Relaxed structures: amorphous SiO2/HfO2 with an oxide layer of 50% Ta and 50% Tm

Each slab has the added oxide between SiO2 below and HfO2 above. Learned potentials melted, quenched and relaxed it. DFT then relaxed only its middle, for up to 12 steps.

A slab (Hf24O112Si24Ta4Tm4), relaxed in r2SCAN:
168
Lattice="10.5 0 0 0 10.5 0 0 0 30" pbc="T T F"
O 0.84 8.941 5.483
O 9.098 7.178 5.725
O 3.725 9.862 5.746
O 5.346 7.885 5.802
O 6.382 10.398 5.936
O 1.665 0.791 6.049
O 8.989 4.465 5.987
O 8.192 1.866 6.142
O 2.261 3.598 6.214
O 4.191 5.452 6.178
O 6.791 5.821 6.202
Si 2.143 9.735 6.187
Si 9.937 8.491 6.262
Si 5.168 9.394 6.369
O 8.937 9.77 6.351
Si 8.383 5.905 6.472
Si 5.375 6.476 6.6
Si 7.77 0.373 6.65
Si 1.586 2.216 6.812
Si 9.028 3.075 6.839
O 0.037 2.566 7.018
Si 2.922 4.879 7.006
O 1.899 6.135 7.245
O 2.336 8.826 7.548
O 10.449 7.977 7.716
Si 1.474 7.513 8.024
O 5.347 9.317 7.998
O 8.534 5.994 8.097
O 7.542 0.557 8.246
O 2.355 1.893 8.198
O 5.153 6.781 8.197
O 8.458 3.424 8.337
O 3.437 4.273 8.436
Si 5.214 8.133 9.113
Si 8.52 4.809 9.207
Si 2.932 2.97 9.251
O 1.652 7.091 9.57
Si 7.26 0.913 9.782
O 9.983 4.94 9.858
O 3.839 8.316 9.937
O 6.65 2.38 10.027
O 1.879 3.815 10.148
O 6.282 7.992 10.346
O 3.728 2.183 10.43
O 10.349 2.417 10.368
O 7.405 4.829 10.351
O 8.642 0.532 10.505
O 6.212 10.468 10.575
Si 0.392 3.917 10.692
Si 2.78 7.363 10.687
O 0.611 10.358 11.006
Si 10.011 1.048 11.112
Si 6.709 3.572 11.125
O 3.512 6.11 11.378
O 5.228 4.102 11.491
Si 6.454 9.152 11.487
O 3.129 0.01 11.638
Si 3.43 1.569 11.903
O 2.009 8.173 11.856
Si 1.753 9.748 11.982
O 0.411 4.43 12.201
O 7.847 8.914 12.273
O 7.54 3.065 12.41
Si 4.414 5.191 12.367
O 9.867 1.419 12.67
O 5.44 9.434 12.79
O 4.79 1.626 12.865
O 2.221 2.087 12.908
O 5.496 5.967 13.27
O 3.407 4.391 13.373
O 1.386 9.973 13.547
Si 5.494 0.331 13.651
O 7.127 0.617 13.808
Hf 1.417 4.564 13.877
Hf 8.501 2.275 13.978
Ta 8.061 9.137 14.191
Ta 0.859 1.257 14.327
O 9.649 8.379 14.35
O 1.32 6.339 14.428
O 0.005 3.039 14.549
O 7.929 4.193 14.769
O 9.778 0.498 14.883
Hf 6.522 5.629 14.938
O 7.148 7.626 14.868
Tm 3.967 2.72 15.032
O 4.763 0.385 15.065
Tm 1.161 8.265 15.151
O 2.215 1.301 15.608
O 2.271 4.006 15.798
O 5.225 4.457 15.876
O 8.143 2.017 16.133
O 7.784 9.797 16.073
O 2.685 9.133 16.282
Hf 8.506 4.031 16.753
O 7.512 5.788 16.785
Hf 3.626 0.133 16.963
Si 8.094 0.599 17.022
O 4.529 2.142 16.957
O 10.251 4.888 16.984
Tm 8.364 7.76 17.003
O 0.055 7.931 16.966
Ta 1.486 4.207 17.478
O 9.585 0.291 17.632
O 0.637 2.621 17.973
Hf 5.147 3.802 17.99
O 7.016 0.678 18.211
O 7.259 3.569 18.221
O 6.969 8.329 18.354
O 2.435 0.849 18.501
O 3.1 3.748 18.475
O 1.747 5.939 18.459
O 4.264 9.475 18.631
Hf 0.464 7.556 18.819
Ta 0.262 0.986 18.976
O 9.164 6.923 19.084
O 4.888 5.598 19.162
O 0.709 9.526 19.276
Hf 6.108 9.64 19.552
O 5.178 2.717 19.654
O 9.363 1.854 19.797
Tm 7.128 6.307 19.833
Hf 7.385 2.458 20.084
Hf 3.087 5.803 20.098
Hf 2.72 9.766 20.091
Hf 3.26 2.306 20.216
O 2.168 7.673 20.326
O 4.098 0.568 20.63
O 6.796 0.683 20.711
O 1.474 0.992 20.657
O 2.109 4.203 20.677
O 7.025 4.322 20.699
O 6.265 7.972 20.708
O 2.847 2.542 22.303
O 8.095 2.553 22.295
O 2.849 6.048 22.302
O 8.099 6.039 22.295
O 2.845 9.544 22.303
O 8.093 9.541 22.294
O 0.321 2.546 22.489
O 5.569 2.546 22.49
O 0.324 6.047 22.494
O 5.572 6.045 22.488
O 0.319 9.546 22.489
O 5.568 9.546 22.49
Hf 1.438 0.796 22.785
Hf 6.685 0.796 22.778
Hf 1.441 4.296 22.785
Hf 6.692 4.296 22.78
Hf 1.44 7.797 22.787
Hf 6.688 7.796 22.777
Hf 4.107 2.544 23.885
Hf 9.354 2.545 23.879
Hf 4.109 6.044 23.883
Hf 9.353 6.043 23.881
Hf 4.103 9.544 23.886
Hf 9.352 9.544 23.878
O 8.062 0.797 24.243
O 8.063 7.793 24.247
O 0.002 0.795 24.307
O 2.812 0.794 24.257
O 5.255 0.795 24.31
O 0.006 4.294 24.309
O 2.818 4.297 24.255
O 5.259 4.295 24.308
O 8.065 4.298 24.256
O 0.004 7.797 24.311
O 2.815 7.797 24.259
O 5.257 7.794 24.306

A slab (Hf24O112Si24Ta4Tm4), relaxed in r2SCAN:
168
Lattice="10.5 0 0 0 10.5 0 0 0 30" pbc="T T F"
O 9.739 0.756 5.446
O 1.187 9.284 5.575
O 9.006 8.667 5.774
O 8.738 3.546 5.872
O 8.251 6.157 5.857
Si 10.173 9.781 6.032
O 2.245 6.961 6.232
O 3.973 8.956 6.175
O 6.047 0.08 6.291
Si 9.345 2.083 6.356
O 5.645 2.652 6.382
O 3.972 4.904 6.382
O 6.487 8.022 6.444
Si 2.411 8.58 6.447
Si 8.047 7.609 6.571
Si 8.325 4.835 6.794
Si 5.438 9.182 6.85
O 3.032 2.526 6.9
O 0.265 2.458 7.022
Si 4.377 3.445 7.014
Si 6.451 1.424 7.094
O 8.058 1.578 7.217
Si 2.793 5.747 7.161
O 1.712 4.614 7.633
O 6.914 4.845 7.641
Si 1.647 2.975 7.655
O 10.213 9.863 7.653
O 9.506 5.06 7.907
O 2.159 9.079 7.983
O 8.411 7.379 8.18
O 3.34 6.514 8.473
O 5.422 9.258 8.493
O 5.941 1.275 8.627
O 4.755 3.789 8.574
O 0.404 7.352 8.576
Si 0.667 8.96 8.597
Si 9.608 6.411 8.805
Si 6.05 4.673 9.022
O 1.731 2.239 9.084
Si 5.153 0.079 9.411
O 3.623 0.555 9.625
O 5.458 5.974 9.807
Si 3.937 6.575 9.943
O 6.992 3.894 10.122
O 0.543 9.477 10.102
Si 2.634 1.652 10.298
O 9.561 5.806 10.254
O 4.014 8.027 10.662
O 2.913 5.671 10.827
O 5.647 10.108 10.893
O 3.582 2.729 11.105
O 1.571 1.034 11.34
Si 0.512 10.289 11.509
O 9.46 0.342 11.686
Si 7.234 3.74 11.726
Si 4.907 8.9 11.724
Si 9.598 5.804 11.857
O 7.597 2.222 12.197
O 5.705 4.175 12.338
O 8.429 4.699 12.266
O 0.635 5.324 12.293
Si 2.226 5.63 12.306
O 9.194 7.264 12.295
O 5.933 7.845 12.42
Si 4.245 3.282 12.479
Si 8.386 0.898 12.77
O 0.963 9.426 12.759
O 3.266 4.505 13.042
O 4.075 9.541 12.979
O 2.699 6.937 13.101
O 7.286 10.301 13.278
O 4.579 2.172 13.54
Tm 4.941 6.292 13.516
Tm 7.932 8.163 13.596
O 9.238 1.191 14.122
Tm 2.288 8.768 14.213
Tm 5.257 0.378 14.271
O 6.828 6.496 14.439
O 9.493 7.017 14.945
O 4.123 7.468 15.159
Si 10.121 0.767 15.4
O 0.352 9.809 15.438
O 0.638 1.963 15.63
O 8.252 4.034 15.598
O 3.914 0.386 15.845
O 8.453 8.98 15.818
Hf 8.097 5.918 15.866
O 1.514 7.599 15.992
O 6.527 1.172 16.178
O 5.942 9.076 16.205
Ta 10.35 8.077 16.438
O 9.059 0.812 16.728
Ta 4.812 7.539 16.868
Ta 7.385 10.045 16.885
O 2.934 2.822 16.985
Hf 7.803 2.793 17.064
O 6.405 6.413 17.079
Hf 4.485 1.758 17.153
O 5.875 3.419 17.239
Hf 1.038 2.599 17.433
O 9.434 6.481 17.387
O 3.897 6.052 17.716
O 9.642 3.272 17.972
O 1.211 4.588 18.111
O 4.204 8.665 18.235
O 0.044 8.855 18.288
O 0.772 1.095 18.639
Hf 5.838 5.087 18.629
O 7.754 9.348 18.59
O 7.663 1.521 18.75
O 7.729 4.435 18.679
O 4.139 4.028 18.928
Hf 9.836 5.209 18.975
O 4.358 1.26 19.104
Hf 9.496 0.414 19.151
Ta 2.656 5.309 19.203
O 1.018 6.338 19.7
O 6.161 6.814 19.741
O 9.162 6.937 20.06
O 3.503 6.608 20.232
Hf 0.475 8.173 20.205
Hf 4.154 8.458 20.23
Hf 7.987 2.901 20.327
Hf 7.561 8.106 20.28
Hf 4.157 2.721 20.377
O 5.954 3.683 20.615
O 9.31 1.527 20.69
O 2.515 4.006 20.682
O 9.356 4.276 20.733
O 2.309 9.156 20.666
O 9.405 9.427 20.697
O 5.904 9.329 20.8
O 0.629 2.886 22.414
O 4.154 2.886 22.416
O 7.642 2.884 22.42
O 0.644 8.136 22.412
O 4.164 8.138 22.409
O 7.654 8.135 22.415
O 0.645 0.164 22.605
O 4.149 0.165 22.603
O 7.648 0.165 22.612
O 0.646 5.412 22.612
O 4.152 5.413 22.613
O 7.648 5.414 22.618
Hf 2.397 4.305 22.897
Hf 5.899 4.3 22.905
Hf 9.394 4.299 22.903
Hf 9.396 9.55 22.896
Hf 2.398 9.555 22.889
Hf 5.9 9.551 22.893
Hf 0.641 1.637 23.997
Hf 4.146 1.636 23.998
Hf 7.644 1.637 24.005
Hf 0.65 6.889 23.998
Hf 4.155 6.891 23.997
Hf 7.652 6.891 24.004
O 2.395 0.496 24.415
O 5.891 0.49 24.421
O 9.396 0.491 24.423
O 2.388 2.936 24.364
O 5.893 2.933 24.382
O 9.387 2.934 24.38
O 2.401 5.749 24.421
O 5.899 5.745 24.429
O 9.403 5.743 24.427
O 2.405 8.189 24.361
O 5.905 8.187 24.373
O 9.4 8.186 24.375

A slab (Hf24O112Si24Ta4Tm4), relaxed in r2SCAN:
168
Lattice="10.5 0 0 0 10.5 0 0 0 29" pbc="T T F"
O 0.157 7.94 5.137
O 8.508 2.124 5.17
O 2.84 7.321 5.22
O 8 7.351 5.18
O 0.565 1.267 5.324
O 2.162 9.77 5.334
O 5.884 2.443 5.409
O 5.411 6.386 5.385
O 3.276 1.653 5.54
O 7.429 4.682 5.538
O 9.048 9.944 5.535
Si 1.643 8.293 5.717
Si 9.534 1 5.803
Si 7.337 3.072 5.843
Si 9.2 8.319 5.786
Si 1.981 0.748 5.949
Si 6.974 6.236 5.856
Si 3.934 6.487 6.079
O 3.195 5.057 6.304
Si 4.66 1.943 6.359
O 4.979 0.571 7.175
O 1.437 8.235 7.314
O 9.583 1.3 7.406
O 4.41 3.12 7.448
O 9.196 7.953 7.389
O 7.467 2.858 7.451
O 7.012 6.582 7.457
O 4.149 7.168 7.521
O 1.915 0.639 7.595
Si 3.121 4.091 7.592
O 1.792 3.168 7.724
O 7.395 0.229 8.021
Si 8.22 1.629 8.209
Si 5.835 0.018 8.428
Si 8.152 7.243 8.418
Si 1.863 1.843 8.686
O 5.509 8.971 8.696
O 9.049 5.925 8.917
Si 1.57 8.211 8.882
O 3.15 4.955 8.986
Si 4.436 7.809 8.951
O 1.111 6.704 9.259
O 3.053 8.486 9.45
O 0.595 9.302 9.476
O 0.614 1.395 9.657
O 3.096 2.057 9.711
O 8.438 2.268 9.664
O 7.704 8.079 9.707
O 5.682 0.819 9.832
Si 10.313 6.048 9.901
O 4.817 6.633 10.022
Si 3.716 5.483 10.431
Si 0.208 0.014 10.465
O 0.344 4.727 10.714
O 9.158 9.965 10.819
O 9.756 7.193 10.971
Si 8.63 8.431 10.992
O 4.22 4.087 11.109
Si 3.48 2.631 11.182
Si 8.35 2.896 11.182
Si 5.934 0.998 11.443
O 8.326 4.452 11.582
O 2.743 6.187 11.563
O 7.064 2.117 11.784
O 9.85 2.413 11.755
O 0.976 10.458 11.843
O 4.473 1.606 11.941
Si 0.517 3.54 11.86
O 2.034 2.879 11.976
O 6.455 10.116 12.107
O 8.027 8.077 12.47
Tm 9.381 5.906 12.823
Si 2.316 7.049 12.901
O 2.763 8.588 12.994
O 0.695 7.254 13.135
O 0.375 4.238 13.318
Hf 1.019 9.483 13.558
Ta 7.594 9.65 13.713
O 9.385 9.991 13.849
O 2.908 6.255 14.225
O 1.978 0.683 14.285
O 6.567 0.687 14.368
Tm 1.569 2.762 14.678
O 8.737 5.85 14.765
O 7.094 9.001 15.44
O 3.171 3.902 15.615
O 1.22 9.088 15.617
Ta 2.535 5.687 15.97
Hf 2.618 0.005 16.082
Ta 5.972 0.2 16.08
O 0.11 3.513 16.118
O 0.745 6.046 16.076
Ta 9.247 4.925 16.25
O 4.316 9.378 16.177
O 4.416 1.398 16.353
O 7.708 3.945 16.418
O 1.844 1.802 16.701
O 7.155 1.312 16.931
O 2.937 7.065 17.191
Tm 0.606 7.971 17.401
O 9.123 6.432 17.512
Hf 3.974 2.953 17.678
O 5.555 4.285 17.893
O 2.37 4.486 17.875
O 5.724 7.033 17.929
O 9.437 9.248 17.93
Tm 7.618 8.039 18.009
O 2.31 9.569 17.974
O 6.011 9.657 17.962
Hf 0.813 2.994 18.129
Hf 4.259 8.389 18.126
Hf 7.255 3.001 18.182
O 9.397 3.894 18.288
O 5.419 1.988 18.818
O 0.315 1.285 19.023
O 2.726 2.091 19.028
O 0.641 6.644 19.233
O 7.894 1.396 19.431
Hf 9.368 5.53 19.521
Hf 5.739 5.622 19.476
Hf 9.373 10.459 19.513
Hf 2.171 0.262 19.595
Hf 6.112 0.336 19.615
Hf 2.395 5.613 19.632
O 7.665 6.636 19.642
O 3.927 6.952 19.666
O 7.409 4.169 19.934
O 4.136 9.782 19.858
O 0.735 4.158 20.009
O 4.069 4.365 20.04
O 7.611 9.38 20.012
O 0.623 9.493 20.106
O 2.353 0.139 21.669
O 5.85 0.146 21.666
O 9.347 0.142 21.667
O 2.352 5.39 21.671
O 5.849 5.397 21.668
O 9.35 5.391 21.666
O 2.35 2.861 21.862
O 5.849 2.869 21.86
O 9.351 2.864 21.862
O 2.349 8.111 21.864
O 5.85 8.119 21.867
O 9.35 8.114 21.857
Hf 7.6 3.983 22.149
Hf 0.6 9.228 22.149
Hf 7.601 9.233 22.15
Hf 0.601 3.978 22.152
Hf 4.099 3.982 22.151
Hf 4.098 9.231 22.154
Hf 9.349 6.644 23.249
Hf 2.349 1.392 23.254
Hf 5.849 1.396 23.25
Hf 9.348 1.393 23.252
Hf 2.349 6.642 23.255
Hf 5.849 6.645 23.255
O 0.598 0.098 23.62
O 4.101 0.1 23.627
O 7.6 0.1 23.625
O 0.6 5.348 23.623
O 4.101 5.35 23.626
O 7.6 5.35 23.623
O 0.599 2.54 23.681
O 4.099 2.541 23.678
O 7.598 2.543 23.675
O 0.597 7.791 23.678
O 4.097 7.791 23.682
O 7.603 7.793 23.677

A slab (Hf24O112Si24Ta4Tm4), relaxed in r2SCAN:
168
Lattice="10.5 0 0 0 10.5 0 0 0 30" pbc="T T F"
O 2.934 7.616 5.339
O 2.021 5.082 5.492
O 2.283 10.496 5.707
O 10.009 3.853 5.858
O 4.697 5.555 5.897
Si 3.159 6.142 6.023
O 1.854 2.555 6.112
O 7.084 4.106 6.113
Si 2.674 8.983 6.221
Si 1.091 3.98 6.291
O 6.705 0.15 6.471
Si 2.622 1.268 6.691
O 4.266 1.364 6.678
Si 8.585 3.684 6.704
O 9.384 10.019 6.667
Si 6.032 5.204 6.787
O 4.204 9.258 6.798
O 8.49 2.088 7.048
O 6.965 6.523 7.04
Si 5.177 0.056 7.077
O 1.292 8.655 7.052
Si 8.154 0.487 7.199
O 9.471 7.399 7.271
Si 10.236 8.835 7.463
O 2.877 6.383 7.61
O 1.141 4.42 7.857
O 8.774 4.814 7.884
Si 8.352 6.4 7.903
O 2.164 1.002 8.25
O 5.543 4.683 8.261
O 5.476 10.496 8.64
Si 2.068 5.465 8.673
O 8.065 0.122 8.777
O 10.206 9.215 9.044
O 3.214 4.537 9.383
O 7.947 6.891 9.376
Si 4.803 4.594 9.686
Si 2.476 0.481 9.79
O 1.238 6.15 9.89
O 3.49 9.698 9.868
Si 9.118 10.137 9.881
Si 5.081 9.889 10.047
O 5.854 8.503 10.255
O 3.162 1.747 10.545
O 5.283 3.207 10.462
Si 7.254 7.769 10.514
O 5.236 5.809 10.596
O 8.355 9.011 10.781
O 1.353 10.429 10.813
O 9.412 0.867 10.869
O 5.417 0.548 11.155
Si 4.617 1.96 11.209
Si 1.535 6.34 11.506
O 1.844 7.931 11.587
O 0.634 2.691 11.818
O 7.352 7.025 11.921
Si 9.72 2.009 11.998
O 8.488 3.084 12.059
O 2.499 5.223 12.145
Si 1.591 9.447 12.125
O 0.142 6.272 12.482
Tm 5.546 6.068 12.604
Tm 9.207 8.078 12.61
O 4.264 2.376 12.791
O 0.214 9.54 12.974
Tm 2.134 3.266 13.069
O 4.232 7.603 13.094
O 2.813 9.916 13.083
O 9.607 1.549 13.597
O 6.633 4.583 13.668
O 7.741 9.168 13.688
O 6.589 1.956 13.912
Ta 7.932 3.354 13.889
Si 5.069 2.103 14.255
Ta 0.328 5.896 14.426
O 1.768 1.46 14.521
O 9.263 4.653 14.471
O 1.929 6.964 14.501
Si 3.554 7.186 14.452
O 9.341 7.404 14.647
O 1.231 4.314 14.704
O 4.403 5.818 14.807
O 4.611 0.76 14.965
Hf 2.951 10.207 15.015
Ta 0.079 0.729 15.127
O 4.48 3.3 15.198
Ta 8.071 8.697 15.389
O 3.804 8.324 15.615
O 8.733 0.047 15.695
O 1.088 9.766 15.748
O 8.09 2.789 15.798
O 6.521 7.724 15.769
Si 4.555 4.716 16.024
O -0.001 5.98 16.449
O 10.34 1.766 16.637
Tm 9.859 3.83 16.686
O 5.894 4.795 16.936
O 3.3 4.988 17.009
O 9.294 8.396 17.068
Hf 8.048 1.25 17.248
Hf 5.361 8.517 17.178
O 6.939 9.858 17.345
O 3.796 10.079 17.309
Si 10.182 7.131 17.514
O 2.935 2.383 17.949
O 6.158 1.941 18.16
O 8.487 3.265 18.302
O 1.105 7.471 18.262
O 0.634 3.969 18.493
O 4.124 7.484 18.461
Hf 4.27 1.184 18.565
Hf 6.601 3.932 18.579
Hf 2.548 8.892 18.635
O 8.982 0.249 18.746
Hf 2.682 4.184 18.658
O 6.604 7.588 18.651
O 9.287 6.65 18.776
Hf 8.203 8.835 18.993
O 1.453 10.431 18.981
O 4.646 3.96 19.461
O 4.648 9.735 19.629
Hf 5.288 7.705 20.217
O 9.935 8.758 20.158
Hf 10.476 0.31 20.265
Hf 10.325 3.538 20.295
O 1.869 5.366 20.32
Hf 0.321 6.871 20.261
O 3.982 1.554 20.528
O 6.968 4.635 20.481
O 2.426 8.3 20.533
O 1.25 2.039 20.554
O 7 9.327 20.594
O 9.151 1.954 20.7
O 9.632 5.334 20.908
Hf 5.263 0.187 21.433
Hf 5.256 4.015 21.428
O 4.41 6.016 21.375
O 6.196 2.204 21.68
O 6.761 7.1 21.749
O 4.748 8.631 22.011
O 1.221 10.44 22.01
O 0.856 3.795 22.135
O 1.075 7.055 22.15
O 9.232 10.415 22.134
Hf 2.432 1.803 22.272
Hf 8.038 1.66 22.424
O 3.48 3.621 22.425
Hf 2.375 5.416 22.449
Hf 8.071 5.483 22.39
O 9.117 7.273 22.388
Hf 2.663 8.84 22.459
O 8.726 3.579 22.629
O 3.659 0.264 22.697
O 6.731 0.076 22.793
Hf 7.734 8.783 22.795
O 6.162 4.996 23.169
Hf 5.288 6.86 23.248
O 3.293 7.006 23.51
Hf 0.039 0.013 23.723
Hf 10.363 3.628 23.829
Hf 10.478 7.166 23.849
O 1.251 1.845 23.935
O 9.247 1.663 24.117
O 1.332 8.891 24.089
O 1.244 5.27 24.158
O 9.267 5.454 24.17
O 6.564 7.986 24.2
O 9.305 8.923 24.273

A slab (Hf24O112Si24Ta4Tm4), relaxed in r2SCAN:
168
Lattice="10.5 0 0 0 10.5 0 0 0 30" pbc="T T F"
O 0.076 7.246 5.418
O 2.615 6.814 5.594
O 7.717 6.801 5.947
O 3.907 4.44 5.999
O 5.443 2.107 6.085
O 6.523 4.466 6.136
O 1.752 9.341 6.06
O 3.986 0.092 6.244
O 5.176 6.732 6.236
Si 1.427 7.761 6.17
Si 9.23 7.217 6.347
Si 3.738 6.014 6.427
O 6.92 10.473 6.43
O 9.103 8.836 6.533
Si 5.208 3.607 6.562
Si 6.545 5.991 6.703
Si 5.449 0.635 6.764
Si 2.524 10.424 6.992
O 1.488 1.186 7.218
Si 8.323 10.082 7.201
O 9.348 0.839 7.403
O 10.342 3.313 7.432
O 9.539 5.99 7.391
O 1.266 7.563 7.786
Si 0.108 1.765 7.912
O 3.376 6.123 8.012
O 5.057 3.62 8.178
Si 10.142 4.735 8.212
O 5.37 0.556 8.383
O 6.45 5.825 8.354
O 2.964 9.984 8.51
O 7.96 9.428 8.627
O 1.083 5.178 8.823
Si 2.001 6.512 8.783
Si 5.653 4.68 9.241
Si 4.172 0.146 9.389
O 0.195 1.807 9.518
O 9.204 4.571 9.549
O 6.779 3.731 9.983
Si 8.545 9.318 10.089
O 2.181 7.227 10.194
O 10.027 9.897 10.176
O 3.768 1.45 10.256
O 4.713 5.256 10.384
O 8.646 7.76 10.479
O 4.868 9.615 10.515
Si 8.084 4.337 10.67
Si 0.141 0.756 10.754
O 7.482 10.039 11.086
O 1.628 0.498 11.284
O 7.466 5.694 11.442
Si 2.774 1.606 11.517
O 2.257 3.132 11.559
Si 6.049 9.502 11.627
Si 2.058 7.022 11.795
Si 7.997 7.182 11.821
O 8.551 3.501 11.941
O 9.752 1.267 11.974
O 1.374 5.541 12.025
O 6.442 7.89 12.004
Tm 5.153 5.991 12.233
O 3.497 7.118 12.475
O 0.997 8.031 12.484
Si 1.733 4.134 12.713
O 3.402 1.279 12.947
O 5.735 10.265 13.001
O 8.903 7.235 13.097
Ta 9.155 2.404 13.378
O 0.405 3.502 13.439
O 7.545 1.475 13.815
O 2.74 4.379 13.97
O 5.673 4.858 14.079
Ta 0.133 7.62 14.17
Si 6.304 0.568 14.311
Si 3.538 1.083 14.533
O 10.184 1.2 14.581
O 8.521 3.842 14.742
O 5.1 1.618 14.813
O 3.514 10.018 14.903
O 9.695 8.924 15.014
O 10.474 6.032 15.081
O 1.798 8.053 15.156
Ta 7.094 4.947 15.281
O 2.648 2.084 15.427
Tm 0.862 4.218 15.515
O 6.619 10.054 15.499
Tm 4.051 3.791 15.641
O 7.448 6.695 15.602
Si 2.628 9.149 15.952
Tm 7.993 8.706 16.203
Ta 0.09 1.001 16.37
O 1.635 10.318 16.611
O 10.328 2.78 16.704
O 6.024 4.348 16.708
O 2.51 4.613 16.797
O 9.2 10.455 17.015
O 3.359 8.773 17.345
O 7.645 8.768 18.418
O 4.211 3.359 18.517
O 0.588 0.884 18.617
O 0.566 6.049 18.647
O 7.715 5.979 18.636
O 4.21 0.513 18.663
O 7.768 3.513 18.709
O 4.255 5.92 18.68
O 0.543 8.846 18.711
Hf 2.28 9.966 18.724
O 7.585 0.771 18.834
Hf 2.483 4.644 18.834
O 0.698 3.612 18.854
Hf 5.952 4.583 18.883
Hf 5.981 10.098 18.981
Hf 9.457 4.672 19.114
Hf 9.371 9.993 19.059
O 2.602 8.435 20.042
O 5.73 8.422 20.043
Hf 4.146 2.027 20.141
Hf 7.606 7.298 20.095
Hf 0.658 7.35 20.113
Hf 0.729 2.144 20.24
Hf 4.131 7.135 20.229
Hf 7.699 2.174 20.257
O 2.53 3.209 20.414
O 5.889 3.179 20.392
O 9.291 8.43 20.394
O 2.376 0.665 20.554
O 9.442 3.244 20.575
O 2.392 5.931 20.604
O 5.962 5.899 20.628
O 5.876 0.633 20.681
O 9.444 0.719 20.671
O 9.397 5.948 20.665
O 0.665 1.823 22.325
O 4.155 1.823 22.325
O 7.662 1.818 22.322
O 0.668 7.07 22.306
O 4.151 7.071 22.307
O 7.661 7.064 22.304
O 0.663 4.541 22.518
O 4.163 4.542 22.518
O 7.663 4.536 22.508
O 0.666 9.795 22.508
O 4.161 9.795 22.508
O 7.663 9.791 22.501
Hf 2.413 0.414 22.805
Hf 5.913 0.408 22.8
Hf 9.415 0.408 22.801
Hf 2.413 5.658 22.796
Hf 5.914 5.652 22.792
Hf 9.413 5.652 22.791
Hf 0.663 3.071 23.912
Hf 4.163 3.072 23.911
Hf 7.663 3.069 23.908
Hf 0.665 8.318 23.892
Hf 4.161 8.32 23.893
Hf 7.663 8.317 23.887
O 2.412 1.776 24.287
O 5.913 1.773 24.278
O 9.413 1.771 24.28
O 2.413 4.22 24.331
O 5.916 4.218 24.33
O 9.409 4.216 24.329
O 2.412 7.026 24.271
O 5.911 7.024 24.258
O 9.414 7.021 24.259
O 2.413 9.468 24.324
O 5.915 9.464 24.319
O 9.412 9.461 24.317
